Relaxed structures: Sn(100) on ZnF2(110) (rutile structure)

The metal film is strained to fit the substrate, and the learned potential PET-MAD placed it. DFT then relaxed the substrate's upper half and the film's two nearest planes, with the rest of the film rigid.

The strained film alone (56 Sn atoms), relaxed in r2SCAN+rVV10:
56
Lattice="0 -6.2368 0 19.8679 -3.1184 0 0 0 31.5878" pbc="T T F"
Sn 19.213 -8.773 16.203
Sn 7.637 -3.756 16.293
Sn 13.341 -7.76 16.688
Sn 7.74 -7.009 17.08
Sn 19.074 -5.516 17.05
Sn 13.462 -4.589 17.135
Sn 16.32 -3.139 17.14
Sn 4.87 -2.6 17.105
Sn 2.09 -0.5 17.105
Sn 16.13 -6.296 17.201
Sn 10.678 -6.144 17.162
Sn 4.954 -5.722 17.156
Sn 1.994 -3.608 17.162
Sn 10.536 -3.064 17.178
Sn 19.145 -8.861 19.223
Sn 7.648 -3.659 19.319
Sn 13.313 -7.793 19.753
Sn 7.713 -6.918 20.075
Sn 16.136 -6.311 20.125
Sn 10.636 -6.122 20.099
Sn 4.987 -5.608 20.106
Sn 19.077 -5.587 20.057
Sn 13.466 -4.654 20.116
Sn 1.943 -3.732 20.113
Sn 16.234 -3.128 20.102
Sn 10.557 -3.049 20.129
Sn 4.807 -2.525 20.089
Sn 2.111 -0.567 20.084
Sn 19.428 -8.059 23.074
Sn 13.043 -7.947 23.074
Sn 8.075 -7.168 23.074
Sn 15.881 -6.611 23.074
Sn 10.914 -5.831 23.074
Sn 4.528 -5.72 23.074
Sn 18.719 -5.274 23.074
Sn 13.752 -4.495 23.074
Sn 7.366 -4.384 23.074
Sn 2.399 -3.604 23.074
Sn 16.59 -3.159 23.074
Sn 10.204 -3.047 23.074
Sn 5.237 -2.268 23.074
Sn 1.689 -0.82 23.074
Sn 18.719 -8.393 26.007
Sn 13.752 -7.613 26.007
Sn 16.59 -6.277 26.007
Sn 10.204 -6.166 26.007
Sn 5.237 -5.386 26.007
Sn 19.429 -4.94 26.007
Sn 13.043 -4.829 26.007
Sn 8.075 -4.05 26.007
Sn 1.689 -3.938 26.007
Sn 15.881 -3.493 26.007
Sn 10.914 -2.713 26.007
Sn 4.528 -2.602 26.007
Sn 7.366 -1.265 26.007
Sn 2.399 -0.486 26.007

The substrate's slab alone (72 F and 36 Zn atoms), relaxed in r2SCAN+rVV10:
108
Lattice="0 -6.2368 0 19.8679 -3.1184 0 0 0 31.5878" pbc="T T F"
F 3.311 -6.24 5.5
F 9.934 -6.24 5.5
F 16.556 -6.24 5.5
F 3.311 -3.122 5.5
F 9.934 -3.122 5.5
F 16.556 -3.122 5.5
F 12.017 -7.797 6.632
F 14.473 -7.797 6.633
Zn 16.556 -7.799 6.641
F 18.64 -7.797 6.632
F 1.227 -4.679 6.633
Zn 3.311 -4.681 6.641
F 5.394 -4.679 6.632
F 7.85 -4.679 6.633
Zn 9.934 -4.681 6.641
F 12.017 -4.679 6.632
F 14.473 -4.679 6.633
Zn 16.556 -4.681 6.641
F 18.64 -4.679 6.632
F 1.227 -1.56 6.633
Zn 3.311 -1.562 6.641
F 5.394 -1.561 6.632
F 7.85 -1.56 6.633
Zn 9.934 -1.562 6.641
Zn 6.622 -6.238 6.827
Zn 13.245 -6.238 6.827
Zn -0.001 -3.12 6.827
Zn 6.622 -3.119 6.827
Zn 13.245 -3.119 6.827
Zn -0.001 -0.001 6.827
F 3.312 -6.238 8.071
F 9.934 -6.238 8.071
F 16.557 -6.238 8.071
F 3.312 -3.12 8.071
F 9.934 -3.12 8.071
F 16.557 -3.119 8.071
F 6.622 -6.237 8.789
F 13.245 -6.237 8.789
F 0 -3.119 8.789
F 6.622 -3.119 8.789
F 13.245 -3.119 8.789
F 0 0 8.789
F 11.24 -7.796 10.085
Zn 13.245 -7.796 10.085
F 15.251 -7.796 10.085
F 17.863 -7.796 10.085
Zn 3.311 -6.237 10.085
Zn 9.934 -6.237 10.085
Zn 16.557 -6.237 10.085
Zn 0 -4.678 10.085
F 2.005 -4.678 10.085
F 4.617 -4.678 10.085
Zn 6.623 -4.678 10.085
F 8.628 -4.678 10.085
F 11.24 -4.678 10.085
Zn 13.245 -4.678 10.085
F 15.251 -4.678 10.085
F 17.863 -4.678 10.085
Zn 3.311 -3.118 10.085
Zn 9.934 -3.118 10.085
Zn 16.557 -3.118 10.085
Zn 0 -1.559 10.085
F 2.005 -1.559 10.085
F 4.617 -1.559 10.085
Zn 6.623 -1.559 10.085
F 8.628 -1.559 10.085
F 6.623 -6.237 11.38
F 13.245 -6.237 11.38
F 0 -3.119 11.38
F 6.623 -3.119 11.38
F 13.245 -3.119 11.38
F 0 0 11.38
F 3.309 -6.238 12.099
F 9.932 -6.238 12.099
F 16.555 -6.238 12.099
F 3.309 -3.12 12.099
F 9.932 -3.12 12.099
F 16.555 -3.12 12.099
Zn 6.62 -6.237 13.34
Zn 13.243 -6.237 13.34
Zn 19.866 -6.237 13.34
Zn 6.62 -3.119 13.34
Zn 13.243 -3.119 13.34
Zn 19.866 -3.119 13.34
F 12.015 -7.797 13.536
F 14.471 -7.797 13.535
Zn 16.554 -7.798 13.528
F 18.638 -7.797 13.536
F 1.226 -4.678 13.535
Zn 3.309 -4.68 13.528
F 5.393 -4.678 13.536
F 7.848 -4.678 13.535
Zn 9.932 -4.68 13.528
F 12.015 -4.678 13.536
F 14.471 -4.678 13.535
Zn 16.554 -4.68 13.528
F 18.638 -4.678 13.536
F 1.226 -1.56 13.535
Zn 3.309 -1.561 13.528
F 5.393 -1.56 13.536
F 7.848 -1.56 13.535
Zn 9.932 -1.561 13.528
F 3.308 -6.239 14.668
F 9.931 -6.239 14.668
F 16.553 -6.239 14.668
F 3.308 -3.121 14.668
F 9.931 -3.121 14.668
F 16.553 -3.121 14.668

The strained film alone (56 Sn atoms), relaxed in r2SCAN+rVV10:
56
Lattice="0 -6.2368 0 19.8679 -3.1184 0 0 0 31.5878" pbc="T T F"
Sn 19.276 -8.275 16.862
Sn 13.335 -7.884 16.862
Sn 7.923 -7.384 16.862
Sn 16.173 -6.547 16.862
Sn 10.762 -6.048 16.862
Sn 4.82 -5.656 16.862
Sn 19.012 -5.211 16.862
Sn 13.6 -4.711 16.862
Sn 7.659 -4.32 16.862
Sn 2.247 -3.82 16.862
Sn 16.438 -3.375 16.862
Sn 10.497 -2.983 16.862
Sn 5.085 -2.484 16.862
Sn 1.982 -0.756 16.862
Sn 19.061 -8.318 19.827
Sn 13.557 -7.838 19.826
Sn 7.708 -7.427 19.827
Sn 16.395 -6.502 19.826
Sn 10.546 -6.091 19.827
Sn 5.042 -5.611 19.826
Sn 19.233 -5.165 19.826
Sn 13.384 -4.754 19.827
Sn 7.88 -4.274 19.826
Sn 2.031 -3.863 19.827
Sn 16.222 -3.418 19.827
Sn 10.718 -2.938 19.826
Sn 4.869 -2.527 19.827
Sn 2.204 -0.71 19.826
Sn 19.499 -8.137 22.83
Sn 13.113 -8.026 22.83
Sn 8.146 -7.246 22.83
Sn 15.951 -6.69 22.83
Sn 10.984 -5.91 22.83
Sn 4.598 -5.799 22.83
Sn 18.789 -5.353 22.83
Sn 13.822 -4.574 22.83
Sn 7.436 -4.462 22.83
Sn 2.469 -3.683 22.83
Sn 16.661 -3.237 22.83
Sn 10.274 -3.126 22.83
Sn 5.308 -2.346 22.83
Sn 1.76 -0.898 22.83
Sn 18.789 -8.472 25.763
Sn 13.822 -7.692 25.763
Sn 16.661 -6.356 25.763
Sn 10.275 -6.244 25.763
Sn 5.308 -5.465 25.763
Sn 19.499 -5.019 25.763
Sn 13.113 -4.908 25.763
Sn 8.146 -4.128 25.763
Sn 1.76 -4.017 25.763
Sn 15.951 -3.571 25.763
Sn 10.984 -2.792 25.763
Sn 4.598 -2.68 25.763
Sn 7.436 -1.344 25.763
Sn 2.469 -0.564 25.763
